Relaxed structures: amorphous Ti37Zr30Hf27Ta6 oxide

A learned potential made each cell by melting and quenching, and DFT then relaxed it at 0 K.

A cell of the glass, with its volume free (Hf9O67Ta2Ti12Zr10), relaxed in r2SCAN+rVV10:
100
Lattice="10.6594 0 0 0 10.6594 0 0 0 10.6594" pbc="T T T"
Hf 0.114 2.459 0.044
O 6.322 7.477 0.061
O 8.79 2.1 0.249
O 3.311 6.628 0.209
Hf 2.409 10.192 0.242
Zr 2.498 4.71 0.344
Zr 5.839 0.205 0.613
O 7.701 10.237 0.62
O 6.853 4.559 0.736
O 9.014 6.453 0.743
Ti 4.633 7.724 0.756
Ti 7.207 6.305 1.209
O 4.249 9.542 1.3
O 1.288 3.35 1.384
Ti 5.314 3.336 1.549
Zr 0.367 6.982 1.666
Zr 8.661 0.782 1.849
O 10.558 1.332 1.946
O 4.785 1.604 1.893
O 2.477 0.372 2.057
O 3.672 4.099 2.162
O 4.979 6.71 2.21
O 1.987 5.979 2.28
O 0.432 8.82 2.524
O 7.481 2.044 2.801
O 6.091 10.267 2.783
O 7.525 6.688 2.939
Zr 1.436 1.954 3.094
Ta 4.215 0.081 3.2
O 5.926 4.013 3.258
O 10.177 6.231 3.36
Zr 3.743 5.595 3.511
O 8.892 10.344 3.577
O 3.473 9.11 3.85
Ti 10.513 9.49 4.04
O 3.233 1.599 4.08
Ta 7.367 3.203 4.342
O 0.736 3.308 4.272
O 8.741 4.43 4.361
Ti 8.485 6.491 4.415
O 0.755 0.385 4.59
Zr 7.155 10.445 4.735
O 5.384 0.815 4.785
Hf 0.457 5.129 4.835
O 9.238 8.234 4.817
O 2.142 6.257 4.912
O 6.629 8.524 4.905
O 3.759 4.247 5.096
O 4.419 6.95 5.177
O 8.231 1.692 5.315
Ti 2.853 8.231 5.392
O 1.034 8.661 5.443
O 7.181 5.971 5.712
Zr 4.228 2.286 5.774
O 6.22 3.391 5.903
O 9.857 6.122 6.039
Ti 5.971 7.422 6.117
O 3.182 9.899 6.214
O 2.337 1.591 6.51
Ti 1.341 10.622 6.458
Ti 9.85 7.901 6.6
O 1.252 4.475 6.711
Hf 3.25 5.446 6.801
O 7.521 10.447 6.791
O 10.234 9.839 6.994
Ti 8.856 1.183 7.156
O 2.89 7.482 7.222
O 0.099 1.628 7.343
Ti 6.686 4.763 7.273
O 5.253 5.817 7.349
O 8.199 7.846 7.27
O 4.78 1.143 7.493
O 3.544 3.442 7.512
O 5.56 8.626 7.462
Ti 1.484 2.896 7.573
O 8.279 2.625 7.947
Hf 4.109 9.953 8.115
O 0.242 7.439 8.228
O 1.825 9.935 8.279
O 6.064 3.628 8.556
O 7.935 5.353 8.604
Zr 7.459 9.308 8.603
O 2.694 5.45 8.799
O 8.858 0.162 8.854
Zr 4.483 2.469 9.088
Hf 10.531 9.668 9.124
Hf 2.167 7.323 9.169
O 1.694 3.017 9.424
Hf 9.592 6.233 9.437
O 5.813 10.147 9.393
O 9.029 8.341 9.631
O 3.589 8.74 9.722
Hf 7.768 3.438 9.781
O 3.661 0.734 9.886
O 9.766 4.143 9.869
O 0.658 0.52 10.282
O 6.162 2.13 10.547
O 0.78 6.058 10.46
O 4.252 3.82 10.578
O 1.089 8.596 10.608

A cell of the glass, with its volume free (Hf9O67Ta2Ti12Zr10), relaxed in r2SCAN+rVV10:
100
Lattice="10.5307 0 0 0 10.5307 0 0 0 10.5307" pbc="T T T"
O 3.302 0.434 0.048
Ti 1.385 5.587 0.088
O 3.358 5.611 0.289
O 2.78 2.757 0.474
O 1.012 7.318 0.509
Zr 7.116 6.192 0.67
O 8.055 1.996 1.103
Hf 4.593 9.56 1.07
Ti 1.55 1.359 1.167
O 5.64 7.65 1.256
O 1.224 10.136 1.311
O 8.899 4.943 1.387
O 1.243 4.65 1.572
O 9.763 8.645 1.748
Hf 3.254 4.199 1.852
O 5.812 5.176 2.115
O 3.409 8.316 2.239
O 0.036 2.276 2.3
Zr 1.326 8.463 2.402
O 4.636 2.91 2.548
O 8.052 6.903 2.555
Ti 4.711 6.937 2.689
O 6.791 9.585 2.668
O 4.465 0.163 2.927
O 2.132 1.315 3.034
Hf 8.727 1.757 3.007
Ti 8.394 8.75 3.014
O 3.229 5.892 3.089
Ta 9.334 5.558 3.159
Ta 6.099 3.649 3.369
O 0.387 6.731 3.361
O 6.702 1.747 3.533
O 8.151 3.789 3.487
O 9.173 10.438 3.608
O 2.396 3.74 3.716
Ti 1.008 2.533 3.944
Ti 5.983 10.527 3.973
O 0.067 4.328 4.234
O 5.608 7.25 4.167
O 1.79 9.289 4.214
Hf 1.799 5.555 4.588
Zr 3.109 0.314 4.688
O 9.76 2.012 4.826
O 8.392 8.396 4.788
O 5.423 4.455 4.864
O 8.577 5.751 4.92
O 4.795 9.58 5.184
O 2.992 7.136 5.408
O 1.769 1.75 5.548
O 7.078 0.262 5.605
O 4.552 1.859 5.662
Zr 9.067 3.832 5.803
Zr 9.103 10.358 5.78
Hf 4.971 7.626 6.025
O 10.486 8.834 6.126
O 7.486 2.848 6.196
O 2.293 4.352 6.152
O 0.488 6.305 6.172
Ti 1.722 8.383 6.166
Zr 4.195 3.919 6.446
Zr 8.958 7.261 6.461
O 2.559 9.99 6.537
Hf 6.125 1.521 6.937
O 6.857 7.028 6.968
O 9.871 0.925 7.24
Ti 1.611 2.574 7.229
O 4.613 5.832 7.231
O 0.099 3.617 7.257
O 8.686 5.238 7.39
O 8.333 9.037 7.386
O 5.706 3.45 7.791
Ti 0.34 5.544 7.944
O 2.402 7.969 7.87
O 4.95 8.57 7.869
O 3.176 3.155 8.148
Hf 6.723 5.201 8.084
O 4.32 0.791 8.239
O 6.872 0.329 8.332
O 1.649 1.229 8.438
O 10.09 7.141 8.44
Hf 2.82 9.899 8.626
O 1.998 5.664 8.721
Zr 6.818 8.81 8.706
Ti 10.213 0.752 8.993
O 8.48 2.148 9.128
Zr 3.772 6.8 9.053
O 0.741 9.663 9.156
O 5.81 6.415 9.474
Ti 3.966 2.006 9.578
O 10.46 4.766 9.701
O 7.548 4.631 9.851
O 8.916 10.24 9.955
Ti 7.226 1.057 10.1
O 8.024 7.659 10.091
Zr 9.958 8.449 10.146
O 3.633 8.552 10.069
O 5.664 2.088 10.207
O 0.197 1.94 10.414
Hf 9.184 3.411 10.508
O 6.254 9.925 10.495

A cell of the glass, with its volume free (Hf9O69Ta2Ti13Zr10), relaxed in r2SCAN+rVV10:
103
Lattice="10.6674 0 0 0 10.6674 0 0 0 10.6674" pbc="T T T"
O 9.28 2.63 0.3
O 7.236 4.833 0.272
O 2.911 8.964 0.264
O 4.754 6.953 0.363
O 1.142 3.155 0.535
O 5.279 10.38 0.513
O 9.851 5.275 0.687
O 2.358 5.519 0.717
O 1.137 0.529 0.773
O 6.074 2.374 0.775
O 8.431 10.1 0.807
Ta 6.823 0.627 0.886
O 4.843 4.513 1.034
Ta 9.905 7.125 1.171
Ti 6.309 7.248 1.357
O 0.137 8.917 1.591
O 3.599 2.036 1.796
Hf 10.266 3.582 1.933
O 8.301 7.181 2.042
O 6.28 8.753 2.237
Ti 2.224 0.978 2.297
Ti 4.8 3.3 2.306
Ti 2.278 5.481 2.555
Zr 9.455 10.614 2.571
O 7.579 0.955 2.676
O 0.499 6.679 2.71
O 10.437 1.827 2.872
O 3.034 7.179 2.902
O 3.048 10.158 2.854
O 6.113 6.285 3.047
O 1.022 4.328 3.182
O 3.764 4.603 3.335
O 6.316 3.205 3.42
O 9.171 4.51 3.373
Zr 1.407 8.491 3.525
O 0.563 10.349 3.66
O 8.765 9.203 3.779
O 2.309 1.651 4.025
Hf 7.155 8.038 3.958
Hf 7.309 4.886 4.073
O 5.44 0.772 4.507
Zr 4.218 6.397 4.505
Zr 10.462 5.814 4.639
Hf 7.174 1.742 4.745
O 5.17 8.209 4.674
Zr 3.649 0.135 4.803
O 8.391 6.527 4.765
O 9.03 0.809 4.937
Zr 0.489 1.361 5.02
O 2.037 6.033 4.985
O 0.006 7.888 4.952
O 2.489 9.065 5.138
O 5.819 5.462 5.377
O 0.006 3.157 5.733
O 7.646 3.669 5.677
O 7.217 9.039 5.786
Zr 9.255 9.402 5.915
O 2.509 1.097 6.374
O 0.316 10.46 6.407
O 3.903 6.83 6.52
O 6.785 1.471 6.7
O 0.027 5.573 6.718
Hf 5.492 8.468 6.704
Ti 2.286 6.084 6.903
O 4.052 9.85 6.905
O 4.904 3.54 7.005
O 2.185 4.175 7.076
Hf 1.969 9.556 7.076
Zr 6.468 4.726 7.209
Ti 0.33 3.72 7.43
O 6.438 6.854 7.494
O 1.331 7.658 7.488
O 9.235 8.2 7.634
O 8.611 10.588 7.613
Hf 3.433 2.468 7.705
Ti 7.88 1.569 8.052
O 9.615 2.498 8.295
O 8.593 5.463 8.527
Hf 10.304 6.741 8.511
O 6.199 9.226 8.554
O 1.467 2.499 8.676
O 4.496 1.191 8.764
O 4.09 7.971 8.847
O 7.109 3.273 8.898
O 2.641 5.891 8.93
O 2.192 10.177 8.969
O 0.331 4.768 9.108
O 5.506 5.29 9.051
Ti 5.759 7.148 9.24
Zr 8.339 9.4 9.287
Zr 4.323 10.054 9.418
O 3.686 3.495 9.59
O 10.341 10.345 9.594
O 7.417 0.714 9.678
Hf 0.121 1.68 9.946
Ti 2.035 4.26 9.923
Ti 8.532 4.263 9.91
O 9.359 7.727 10.116
Ti 5.574 3.813 10.191
O 1.022 7.52 10.184
Ti 2.981 7.136 10.29
O 7.031 7.785 10.364
Ti 1.148 9.461 10.537

A cell of the glass, with its volume free (Hf9O67Ta2Ti12Zr10), relaxed in r2SCAN+rVV10:
100
Lattice="10.6196 0 0 0 10.6196 0 0 0 10.6196" pbc="T T T"
O 10.116 5.84 0.069
O 1.819 1.78 0.326
O 1.734 9.032 0.383
O 3.32 7.037 0.508
Ti 5.712 0.396 0.616
O 6.577 3.538 0.552
Ta 8.76 0.158 0.665
O 9.492 8.804 0.732
O 7.666 6.871 0.848
Ti 2.452 3.728 0.918
O 4.018 4.661 0.975
O 4.525 9.638 1.009
Zr 6.2 5.434 1.242
O 0.137 0.122 1.257
O 0.264 3.381 1.267
O 7.181 9.805 1.497
O 1.665 5.307 1.647
Ti 10.313 5.177 1.707
O 8.577 1.581 1.838
O 8.449 4.459 1.983
O 5.74 1.319 2.154
Hf 0.648 8.86 2.187
Ti 3.151 6.366 2.291
Hf 8.167 8.073 2.304
Zr 1.19 1.466 2.39
Ti 7.526 3.04 2.537
O 2.79 2.735 2.563
O 10.082 7.158 2.639
O 5.129 6.649 2.749
O 2.172 7.684 2.884
O 5.87 3.911 3.009
O 9.46 9.549 3.271
O 1.736 10.3 3.269
Zr 5.638 10.37 3.57
O 10.432 4.964 3.651
O 0.028 1.883 3.848
O 7.841 6.525 3.776
O 3.142 5.155 3.851
O 7.008 8.756 3.916
Zr 4.295 3.134 3.983
O 4.072 1.033 4.23
O 8.154 2.931 4.306
Ti 9.513 6.398 4.543
O 4.45 9.032 4.484
O 7.212 0.417 4.627
Zr 5.809 7.19 4.626
Hf 10.118 3.428 4.873
Ti 8.738 9.654 4.958
Hf 2.644 10.437 5.152
O 5.739 2.711 5.476
O 0.865 6.783 5.484
Ta 2.463 5.681 5.606
O 0.013 9.923 5.559
O 9.172 7.973 5.656
O 1.236 4.065 5.778
O 9.153 5.132 5.82
O 6.144 5.578 5.846
O 3.975 6.894 5.784
O 3.72 3.957 5.859
O 1.663 1.306 6.074
Hf 7.47 1.846 6.066
O 2.213 8.815 6.415
O 9.447 2.443 6.594
O 6.263 8.513 6.603
O 8.5 0.009 6.708
Ti 5.464 4.187 6.682
Ti 0.359 8.27 6.729
O 4.107 10.486 6.668
Hf 10.558 0.719 7.031
Zr 4.197 8.516 7.116
O 7.182 3.499 7.373
Hf 2.08 3.364 7.526
O 2.675 5.396 7.55
O 6.356 1.035 7.735
O 3.677 2.223 7.814
Zr 8.899 4.667 7.776
Ti 6.951 9.708 7.895
O 10.377 7.281 8.091
O 0.403 9.784 8.205
Ti 4.385 0.729 8.319
O 0.179 4.206 8.27
O 1.032 1.806 8.482
O 5.087 4.258 8.54
O 7.958 6.086 8.681
O 3.599 7.56 8.784
O 5.368 9.52 8.841
O 8.117 9.094 9.079
O 3.017 10.28 9.195
Zr 6.594 2.796 9.376
O 8.632 3.332 9.433
Hf 3.802 5.616 9.514
O 2.296 4.031 9.7
Zr 9.028 7.343 9.715
O 9.807 0.958 9.794
Hf 1.168 0.1 9.91
Zr 10.555 2.979 9.87
O 4.929 1.551 10.026
O 7.294 0.907 10.234
O 5.58 6.135 10.188
Ti 3.509 8.711 10.382

A cell of the glass, with its volume free (Hf9O67Ta2Ti12Zr10), relaxed in r2SCAN+rVV10:
100
Lattice="10.7727 0 0 0 10.7727 0 0 0 10.7727" pbc="T T T"
Zr 6.744 2.344 0
O 2.559 5.184 0.319
O 8.199 0.655 0.42
O 2.721 2.241 0.497
O 5.022 3.773 0.56
Zr 4.854 8.296 0.743
O 8.617 3.109 0.848
O 10.57 4.876 0.822
Hf 6.344 5.494 0.823
Zr 1.414 9.005 0.843
O 5.145 0.976 0.903
O 8.269 6.088 0.995
O 10.574 1.758 1.129
O 0.641 7.216 1.345
O 9.96 9.569 1.484
O 6.266 9.305 1.718
Hf 1.444 5.409 2.012
O 5.16 6.626 2.037
Zr 1.51 1.684 2.096
O 6.865 2.026 2.177
Zr 9.055 4.722 2.247
O 1.982 10.471 2.173
Ti 6.055 0.188 2.311
Ti 8.928 1.654 2.301
O 3.555 8.55 2.489
O 6.964 4.614 2.597
O 1.845 3.528 2.882
O 7.927 0.039 3.125
Ta 9.511 9.635 3.319
O 10.349 0.73 3.387
O 9.023 3.015 3.431
O 10.645 5.341 3.413
O 2.72 6.091 3.452
O 4.8 0.192 3.606
Ti 6.373 3.134 3.614
O 4.621 3.289 3.642
Ti 4.152 7.062 3.659
Zr 3.092 10.043 3.957
O 1.993 1.254 4.223
O 8.866 8.029 4.172
O 0.381 9.28 4.343
Hf 2.923 3.187 4.702
O 6.887 1.889 4.803
O 8.295 5.597 4.924
O 5.393 6.323 4.997
O 3.879 8.434 5.018
O 6.629 9.231 4.983
Ti 7.281 0.098 5.31
O 9.073 10.291 5.325
Hf 10.183 5.197 5.352
Zr 7.164 7.242 5.413
Zr 0.414 0.363 5.47
O 0.948 3.72 5.802
O 3.366 4.656 5.867
Ti 9.975 8.388 5.923
O 2.393 10.098 5.943
O 3.911 1.989 6.02
O 0.138 6.863 6.01
O 9.826 1.723 6.236
O 6.382 0.545 6.9
O 8.467 7.954 6.911
Ti 3.595 9.006 6.927
Hf 4.721 5.411 6.973
O 10.761 9.634 6.982
O 9.463 4.21 7.072
Ta 0.109 2.831 7.261
O 5.906 3.595 7.305
O 3.697 7.092 7.335
O 1.238 1.234 7.364
Ti 4.955 1.927 7.396
O 6.702 6.099 7.358
O 5.778 8.62 7.613
O 4.078 10.725 7.93
Hf 7.704 4.357 8.172
O 2.266 8.687 8.22
Ti 5.998 10.216 8.458
Zr 1.052 10.282 8.584
Hf 7.411 7.618 8.757
O 3.728 2.466 8.887
O 3.821 5.086 8.859
O 8.671 5.979 9.015
O 7.712 9.764 9.008
O 8.314 2.557 9.081
O 0.736 6.264 9.13
Hf 2.592 6.747 9.103
O 0.208 3.056 9.198
O 5.887 1.313 9.252
O 10.132 0.451 9.464
O 6.845 4.316 9.971
O 0.137 8.892 9.977
Zr 3.882 0.778 10.091
O 4.987 9.713 10.055
Ti 9.746 2.185 10.185
O 5.982 7.062 10.252
O 2.138 10.547 10.29
Ti 3.502 3.803 10.358
O 8.632 8.098 10.383
Ti 9.076 9.914 10.404
Hf 10.056 6.574 10.466
O 2.94 7.902 10.727

A cell of the glass, with its volume free (Hf9O69Ta2Ti13Zr10), relaxed in r2SCAN+rVV10:
103
Lattice="10.5686 0 0 0 10.5686 0 0 0 10.5686" pbc="T T T"
O 1.242 9.325 0.113
O 4.59 0.629 0.424
Ta 8.005 1.67 0.375
O 9.77 5.141 0.414
O 9.369 8.208 0.546
O 0.883 6.945 0.592
O 6.217 2.67 0.743
O 3.51 8.178 0.718
Ta 2.859 10.215 0.92
Zr 7.307 5.064 1.022
O 1.534 3.509 1.273
Hf 7.723 9.12 1.294
O 8.965 2.814 1.535
Zr 4.079 6.385 1.481
O 7.256 7.037 1.581
O 7.223 0.548 1.766
Ti 0.791 5.434 1.823
Ti 0.338 8.468 1.754
O 2.14 0.973 2.201
Hf 5.394 1.397 2.3
O 2.444 5.659 2.371
O 5.557 5.093 2.454
O 1.879 9.106 2.496
O 4.182 10.202 2.53
O 9.626 9.639 2.658
O 4.077 2.803 2.764
O 10.55 6.922 2.848
O 8.189 5.056 2.881
O 4.728 7.488 3.042
O 6.836 8.93 3.114
Zr 1.894 2.835 3.326
O 0.212 4.381 3.352
Zr 8.965 3.078 3.545
Zr 6.58 6.687 3.547
O 6.643 2.783 3.6
O 0.093 1.771 3.685
Ti 5.196 9.258 3.844
Ti 2.391 10.328 3.917
Ti 5.147 3.907 4.053
Ti 9.849 0.01 4.256
O 5.645 0.472 4.317
O 8.415 1.233 4.468
O 3.193 4.31 4.459
Zr 9.766 6.025 4.585
O 8.166 7.276 4.561
O 2.715 1.473 4.702
O 3.48 9.188 4.84
O 0.952 10.026 4.91
O 6.221 5.155 5.059
O 8.848 4.263 5.282
O 5.774 8.295 5.392
Zr 6.786 1.571 5.641
O 5.01 2.757 5.576
O 0.954 6.522 5.6
O 9.359 9.31 5.604
O 1.167 3.527 5.785
Ti 2.435 5.332 5.769
O 3.631 6.593 5.961
Hf 7.623 8.434 6.336
Zr 3.321 2.134 6.519
O 9.221 6.716 6.562
Hf 3.992 8.424 6.674
O 7.358 0.009 6.8
Zr 7.53 4.94 6.779
O 9.657 1.617 6.888
O 3.295 0.017 6.989
Zr 0.072 8.178 6.964
Ti 0.212 2.942 7.187
O 7.062 2.986 7.201
O 3.066 4.347 7.335
O 6.828 6.798 7.303
O 2.094 8.464 7.597
O 1.666 1.775 7.709
O 9.431 4.287 7.887
O 5.6 8.961 7.872
O 0.236 10.081 8.025
O 4.774 1.631 8.074
O 8.691 8.739 8.124
O 5.692 4.83 8.237
Ti 1.98 0.016 8.322
Hf 8.875 0.231 8.297
O 4.101 7.083 8.532
O 0.386 7.084 8.727
Ti 3.912 5.17 8.762
Hf 5.91 2.991 9.085
O 0.931 3.666 9.143
Hf 6.177 7.254 9.149
O 6.959 1.147 9.249
Hf 5.268 10.46 9.175
O 3.349 9.681 9.424
O 9.531 1.951 9.559
Ti 9.635 3.794 9.607
Hf 2.264 7.706 9.649
O 7.939 6.317 9.718
O 3.949 3.486 9.771
O 7.749 3.705 9.905
Ti 9.689 6.84 10.021
O 2.123 1.128 10.126
Ti 2.189 2.944 10.247
O 2.803 5.763 10.166
O 6.342 8.975 10.314
O 5.468 5.881 10.549
O 8.686 10.467 10.455
